Relaxed structures from a DFT study of an O vacancy near the interface of amorphous HfO2 on amorphous In3GaZn2O8

They can include metastable forms and reference structures, such as a clean host or a free molecule. Learned potentials proposed many of the starting structures, and made any amorphous part.

A periodic cell (Ga20Hf80In60O319Zn40), relaxed in HSE06:
519
Lattice="11 11 0 -11 11 0 0 0 26.6804" pbc="T T T"
O 4.349 5.807 0.329
In 1.721 9.257 0.282
O 4.338 16.774 0.314
In 1.718 20.246 0.258
O -5.95 11.023 0.523
O 5.042 11.052 0.554
Ga 0.83 4.079 0.747
O -7.522 8.287 0.708
O 3.483 8.304 0.728
Ga 0.82 15.088 0.771
In -1.36 1.832 0.949
O -0.486 5.402 0.917
O -0.498 16.406 0.92
In -1.373 12.828 0.963
O 0.41 7.793 1.125
Zn -5.928 12.877 1.107
Zn 5.066 12.91 1.135
O 0.413 18.786 1.11
O -3.966 5.318 1.424
Zn -4.095 7.409 1.422
Zn 6.903 7.405 1.423
O -3.967 16.318 1.428
O -3.567 9.671 1.469
O 7.422 9.693 1.47
O -2.141 7.361 1.559
O -2.144 18.371 1.564
In -1.382 9.398 1.799
In -1.393 20.412 1.791
O 0.606 2.593 1.907
O 0.706 10.213 1.921
In -9.096 11.946 1.923
O 0.602 13.599 1.928
O 0.695 21.218 1.891
O 1.947 5.073 1.953
In -6.158 9.522 1.956
In 4.855 9.535 1.975
In 1.894 11.947 1.976
O 1.938 16.074 1.979
In 3.666 6.539 2.113
In 3.661 17.53 2.095
In -2.099 5.283 2.349
Zn -3.785 11.404 2.31
Zn 7.22 11.423 2.334
Ga 0.737 6.462 2.401
O -7.436 13.154 2.432
Zn -5.057 15.13 2.437
In -2.101 16.28 2.352
Ga 0.735 17.474 2.407
O -1.762 11.411 2.486
O 9.24 11.423 2.478
O 3.561 13.155 2.463
O -4.546 13.284 2.506
O 6.455 13.3 2.52
Zn 5.955 15.149 2.461
O -1.818 3.223 2.761
O -5.625 7.632 2.752
O 5.384 7.638 2.763
O -1.826 14.216 2.768
O -7.893 10.415 2.916
O 3.113 10.41 2.951
Zn 3.027 3.825 3.257
O 2.121 7.357 3.272
Zn 3.027 14.832 3.28
O 2.122 18.377 3.257
O 4.611 5.043 3.435
O 4.607 16.048 3.441
O -5.241 10.707 3.548
O 5.766 10.711 3.569
O -0.508 5.987 3.654
In 1.536 9.245 3.723
O -0.507 16.988 3.656
In 1.519 20.264 3.689
O -0.741 9.097 3.896
Zn -6.801 11.846 3.851
Zn 4.208 11.848 3.877
O -0.758 20.109 3.88
In 0.007 3.351 4.001
Zn -3.224 13.432 3.963
Zn 7.785 13.469 3.974
In 0.009 14.345 4.004
O -3.109 5.631 4.237
O -3.102 16.631 4.237
O 0.657 1.283 4.309
O 0.671 12.269 4.313
In -1.058 11.115 4.528
In 9.933 11.127 4.527
O 1.853 3.998 4.742
In -5.248 6.588 4.664
In 5.762 6.581 4.664
In -1.776 7.39 4.677
In -1.776 18.397 4.668
O 1.85 14.983 4.768
O -3.733 8.102 4.851
O 7.265 8.1 4.878
O -2.994 11.668 4.935
O 8.001 11.698 4.926
In -4.389 9.933 5.319
In 6.626 9.942 5.337
O -7.539 12.307 5.515
O 3.471 12.288 5.545
O -1.201 3.685 5.63
O -1.201 14.657 5.635
O 3.831 6.894 5.692
O -9.174 9.3 5.735
O -3.934 14.079 5.671
O 7.065 14.116 5.68
O 3.809 17.9 5.668
O 1.849 9.253 5.777
Ga -2.91 15.641 5.838
Ga -2.909 4.671 5.858
In 2.6 5.245 6.217
In 2.591 16.253 6.231
O -6.28 9.694 6.316
In -9.483 12.099 6.257
In 1.53 12.104 6.27
O -4.686 16.484 6.332
O -4.681 5.535 6.357
O 4.745 9.69 6.361
Ga -7.675 8.461 6.508
O -0.345 11.002 6.533
O 10.635 11.016 6.53
O -1.094 18.898 6.545
O -1.117 7.905 6.561
Ga 3.36 8.444 6.559
Ga -6.758 11.386 6.923
In -3.387 12.41 6.941
In 7.631 12.443 6.939
Zn -5.5 14.566 6.853
Zn 5.511 14.606 6.885
Zn 0.302 9.139 6.98
Ga 4.271 11.387 6.963
Zn 0.305 20.159 6.98
O -3.574 10.347 7.194
O 7.478 10.374 7.187
O -5.44 12.55 7.399
O 5.577 12.584 7.392
O -2.194 16.286 7.441
O 3.829 4.225 7.48
O -2.179 5.303 7.458
O 1.01 5.497 7.468
O 3.835 15.267 7.503
O 1.005 16.478 7.488
In -0.432 3.951 7.665
In -0.438 14.938 7.664
O 0.848 2.236 7.91
O -8.284 11.255 7.911
O 2.733 11.262 7.936
O 0.845 13.226 7.923
Ga -1.835 18.013 7.932
Ga -1.85 7.032 7.962
O -1.912 2.311 8.053
O -1.93 13.273 8.065
Zn -4.642 6.055 8.183
Zn -4.581 16.997 8.151
O 2.786 19.09 8.234
O 2.858 8.062 8.309
In -0.717 11.53 8.568
In 10.284 11.568 8.572
O -3.449 18.527 8.72
O -3.461 7.54 8.752
O -4.656 15.024 8.792
O 6.334 15.089 8.813
O 0.48 9.713 8.874
O 0.458 20.747 8.865
Zn 1.432 6.693 8.97
Zn 1.465 17.696 8.979
In 7.072 9.626 9.061
In -3.97 9.652 9.086
O -0.577 7.013 9.31
O -0.585 17.991 9.287
Zn -5.571 12.292 9.42
Zn 5.473 12.374 9.418
Zn -8.891 12.908 9.362
Zn 2.121 12.94 9.376
In 4.315 4.406 9.521
In -8.4 9.757 9.528
In 2.567 9.798 9.529
O 5.153 10.444 9.521
O -5.995 10.363 9.56
In 4.305 15.466 9.553
O -1.959 10.005 9.705
O 9.032 10.044 9.744
O -3.705 12.188 9.744
In -2.968 3.375 9.767
O -0.967 4.231 9.796
O -5.741 6.421 9.842
O 5.292 6.352 9.767
O 7.332 12.324 9.752
In -2.985 14.293 9.751
O -0.992 15.21 9.784
O -7.021 13.411 9.884
O 3.988 13.453 9.892
O 2.651 5.606 10.214
Ga -0.483 8.765 10.304
O 2.65 16.645 10.256
Ga -0.513 19.78 10.258
O -0.583 1.2 10.518
O -0.573 12.179 10.503
O -8.71 11.417 10.739
O 1.313 19.027 10.721
Ga -1.215 5.884 10.794
O 1.37 8.014 10.814
O 2.308 11.456 10.76
Ga -1.223 16.876 10.77
In 3.74 7.231 10.855
In -4.002 7.045 11
In 6.968 7.013 10.992
O 1.637 2.944 11.157
O -3.015 5.244 11.175
O 6.683 9.03 11.158
O -4.353 9.067 11.159
O 1.636 13.966 11.178
O -3.02 16.237 11.167
In 3.76 18.164 11.153
O -1.858 7.62 11.347
O 3.678 9.157 11.309
In -2.447 11.509 11.262
In 8.523 11.595 11.277
O -1.857 18.625 11.302
O -7.433 9.131 11.531
Ga -5.845 10.109 11.527
Ga 5.227 10.138 11.488
In -0.386 3.015 11.622
In -0.397 14.003 11.564
O -2.468 2.71 11.808
Zn -10.275 11.343 11.833
Zn 0.746 11.348 11.85
O -2.485 13.661 11.761
In -7.472 12.878 11.921
In 3.564 12.909 11.928
O -0.292 9.699 12.021
O 4.017 4.023 12.092
In 2.024 4.768 12.075
O 4.034 15.06 12.118
In 2.019 15.77 12.114
O -0.252 20.658 12.075
O -0.124 5.226 12.158
O -5.602 11.856 12.226
O 5.443 11.889 12.212
O -0.146 16.212 12.163
O 5.229 6.731 12.485
O -5.607 6.728 12.561
In 1.264 19.307 12.793
Zn -2.965 4.203 12.935
In 1.463 8.55 12.919
Zn -2.939 15.169 12.892
O 8.032 10.684 13.039
In -1.966 19.765 13.048
In -1.836 8.753 13.117
O -2.931 10.686 13.061
O -0.189 12.487 13.15
O -0.216 1.447 13.156
Ga 4.986 5.049 13.213
O 2.555 17.583 13.177
Ga 4.973 16.072 13.288
O 2.309 6.464 13.419
O 5.131 9.835 13.604
O -8.413 11.966 13.559
O 2.638 12.069 13.593
O -5.807 9.826 13.67
O -4.597 15.087 13.777
O 6.379 15.068 13.84
O 1.182 3.836 13.874
O -0.224 7.554 13.917
Zn 5.754 8.032 13.932
O -0.372 18.485 13.854
O 7.627 7.677 14.034
Zn -5.129 8.028 13.989
O 1.21 14.923 13.964
O -3.269 7.738 14.112
Zn 3.097 10.199 14.19
Hf -4.647 11.377 14.212
Hf 6.275 11.379 14.201
Hf 0.053 5.6 14.324
Zn -7.636 10.339 14.326
O -1.761 4.626 14.393
O -1.804 15.561 14.411
Hf -0.055 16.582 14.362
O 2.201 19.755 14.647
Hf 1.149 1.979 14.674
Zn -1.248 11.688 14.681
Zn 9.718 11.696 14.691
Hf 1.162 13.027 14.659
O 4.32 5.179 14.98
O 4.288 16.285 15.011
O -5.786 12.904 15.087
O 5.174 12.904 15.139
Hf 3.085 6.738 15.284
Hf 3.109 17.987 15.339
O -10.564 10.921 15.393
O 0.421 10.854 15.368
O -2.947 11.414 15.428
O 7.992 11.448 15.402
Zn -2.763 17.714 15.541
Zn -2.708 6.724 15.587
O 4.76 7.901 15.638
O -0.607 2.408 15.66
O -6.131 7.964 15.673
O -0.585 13.391 15.669
Hf -5.156 14.848 15.759
Hf 5.778 14.877 15.808
O 1.454 16.914 15.811
O 1.529 5.593 15.895
O 5.739 10.691 16.138
O -0.957 5.987 16.205
O 3.011 10.587 16.206
O -5.18 10.745 16.178
O -8.561 13.358 16.209
O -1.026 16.954 16.236
O -7.914 10.713 16.281
O 2.401 13.282 16.255
Hf -1.745 3.882 16.392
O -4.076 5.454 16.375
O -3.498 13.793 16.386
O 7.47 13.833 16.405
Hf -1.73 14.852 16.427
O -4.075 16.441 16.374
Hf -9.658 9.733 16.672
O 2.138 7.85 16.831
Hf 1.217 9.764 16.799
Hf 4.23 12.119 16.806
Hf -6.682 12.205 16.836
O 7.582 7.941 17.04
O -3.378 7.933 17.091
Hf 5.728 8.893 17.149
Hf -5.21 8.928 17.196
Hf -3.215 11.921 17.338
Hf 7.759 11.945 17.32
O -6.335 14.384 17.317
O 4.547 14.396 17.345
O 2.451 18.822 17.256
O -0.242 19.291 17.381
O -0.312 8.292 17.474
O 0.088 4.1 17.599
Hf 0.592 6.413 17.574
O 0.135 15.113 17.58
Hf 0.621 17.422 17.633
O -1.525 10.699 17.73
O 9.438 10.702 17.667
Hf 1.985 3.342 17.862
Hf 2.021 14.308 17.909
O -2.353 4.698 18.181
O -2.368 15.664 18.202
O -1.793 2.085 18.269
Hf -3.929 6.021 18.339
O -5.075 12.276 18.317
O 5.891 12.264 18.284
O -1.767 13.095 18.276
Hf -3.918 17.005 18.333
Hf -2.004 19.826 18.329
O -5.715 7.393 18.434
O 5.257 7.393 18.441
Hf -2.019 8.823 18.422
O -6.523 9.904 18.521
O 4.463 9.896 18.532
O -3.806 10.042 18.523
O 7.173 10.03 18.492
O -9.738 10.684 18.468
O 1.251 10.701 18.562
O 2.168 5.202 18.685
O 3.326 12.841 18.674
O -7.662 12.922 18.667
O 2.159 16.181 18.715
O 0.877 2.153 19.106
Hf -0.538 0.584 19.223
O 0.876 13.175 19.162
Hf -0.552 11.602 19.297
O -5.031 15.803 19.305
O 5.971 15.774 19.282
Hf -0.96 3.696 19.418
Hf -7.394 8.163 19.391
Hf -5.781 13.998 19.44
Hf 5.197 13.982 19.422
Hf -0.95 14.705 19.438
O -0.29 5.942 19.489
O -2.688 7.185 19.528
O -0.325 16.889 19.498
O -2.671 18.2 19.482
Hf 3.76 8.201 19.606
O 1.639 7.798 19.764
O 1.498 18.739 19.752
Hf -5.126 10.709 20.032
Hf 5.899 10.76 20.003
O -1.007 20.5 19.985
O -1.001 9.502 20.067
Hf -8.527 11.702 20.071
Hf 2.472 11.722 20.151
O -4.192 13.436 20.506
O 6.8 13.402 20.478
Hf 1.554 5.816 20.603
Hf 1.523 16.802 20.633
O 3.622 17.573 20.65
O -1.182 1.974 20.706
O -2.305 4.526 20.705
O 3.68 6.513 20.69
O -8.3 9.741 20.736
O -6.508 12.049 20.713
O 4.497 12.059 20.74
O -1.201 12.988 20.739
O -2.311 15.528 20.718
O 2.734 9.795 20.85
O -5.948 9.038 20.898
O 0.475 4.034 21.013
O 5.081 9.06 20.967
O -10.382 11.211 20.991
Hf -1.678 6.355 21.136
O 0.61 11.229 21.057
O 4.302 14.704 21.143
O 0.454 15.031 21.062
Hf -1.706 17.362 21.132
Hf 0.722 9.106 21.217
O -6.677 14.696 21.178
Hf 0.694 20.096 21.18
O -3.687 10.629 21.376
O 7.313 10.646 21.358
O -8.707 12.947 21.706
O 2.283 12.979 21.757
O 0.139 7.026 21.854
O 0.101 18.001 21.873
Hf -3.518 14.487 21.983
Hf 7.476 14.475 21.952
Hf 0.314 2.181 22.066
O -2.929 7.623 22.102
Hf 0.29 13.193 22.116
O -2.968 18.624 22.09
Hf 4.401 16.515 22.22
Hf 4.397 5.482 22.288
O -4.576 5.212 22.375
O -4.582 16.216 22.403
O 2.248 5.641 22.528
O 2.261 16.654 22.529
Hf -7.108 9.15 22.59
Hf 3.892 9.2 22.693
Hf -2.769 9.535 22.662
Hf 8.208 9.539 22.651
Hf -6.852 13.145 22.652
Hf 4.147 13.19 22.672
O -0.752 9.411 22.827
O 1.953 19.579 22.814
O -0.781 20.415 22.787
O 1.972 8.583 22.865
O -2.109 5.387 23.06
O -6.783 11.039 23.112
O -2.128 16.388 23.074
O 4.195 11.099 23.167
O 6.191 13.373 23.244
O -2.123 2.643 23.262
O -6.208 7.383 23.259
O 4.788 7.41 23.301
O -4.805 13.363 23.256
O -2.098 13.639 23.277
O 4.045 15.081 23.632
O 0.586 0.698 23.706
O 4.023 4.034 23.667
O 0.415 3.268 23.809
Hf -3.711 6.591 23.792
Hf 1.356 6.867 23.819
O 0.599 11.708 23.752
O 0.421 14.283 23.849
Hf -3.722 17.599 23.802
Hf 1.351 17.88 23.817
O -2.373 10.928 24.245
O 8.616 10.931 24.232
O -3.701 8.653 24.259
O 7.298 8.661 24.261
Hf -1.29 4.237 24.548
O -7.804 12.807 24.551
O 3.217 12.892 24.605
Hf -1.294 15.245 24.564
Hf -0.48 10.263 24.709
Hf -3.459 12.709 24.67
Hf 7.538 12.721 24.664
Hf -0.488 21.266 24.677
O -7.251 9.208 24.838
O -0.05 5.921 24.913
O 3.762 9.254 24.882
O -4.859 11.203 24.938
O -0.061 16.933 24.913
O -5.223 5.826 24.994
O 5.759 5.82 24.996
O 2.823 6.324 25.041
O 6.139 11.216 24.954
O 2.813 17.32 25.038
Hf 1.167 1.915 25.244
O 0.589 19.526 25.234
O 0.599 8.522 25.26
Hf -6.869 11.119 25.262
Hf 4.133 11.18 25.309
Hf 1.16 12.925 25.291
O -2.969 3.524 25.477
O -2.558 6.244 25.467
O -2.975 14.518 25.479
O -2.573 17.243 25.482
Hf 3.847 4.362 25.627
Hf -6.501 7.397 25.58
Hf 4.501 7.418 25.598
Hf 3.836 15.336 25.602
Hf -3.699 9.904 26.076
Hf 7.309 9.918 26.076
O -0.143 0.585 26.181
O -0.408 3.137 26.202
O -1.696 9.163 26.218
O -0.153 11.584 26.219
O -0.422 14.136 26.226
O -1.696 20.169 26.214
O 2.162 3.519 26.273
Zn -4.253 4.694 26.306
O 2.147 14.543 26.297
Zn -4.242 15.702 26.306
Hf -0.959 7.125 26.363
O -5.743 14.213 26.43
O 5.26 14.193 26.404
Hf -0.966 18.131 26.363
O -4.952 8.315 26.55
O -8.615 11.295 26.507
O 2.376 11.323 26.531
O 6.061 8.319 26.551
O -3.048 11.972 26.624
O 7.971 11.978 26.611
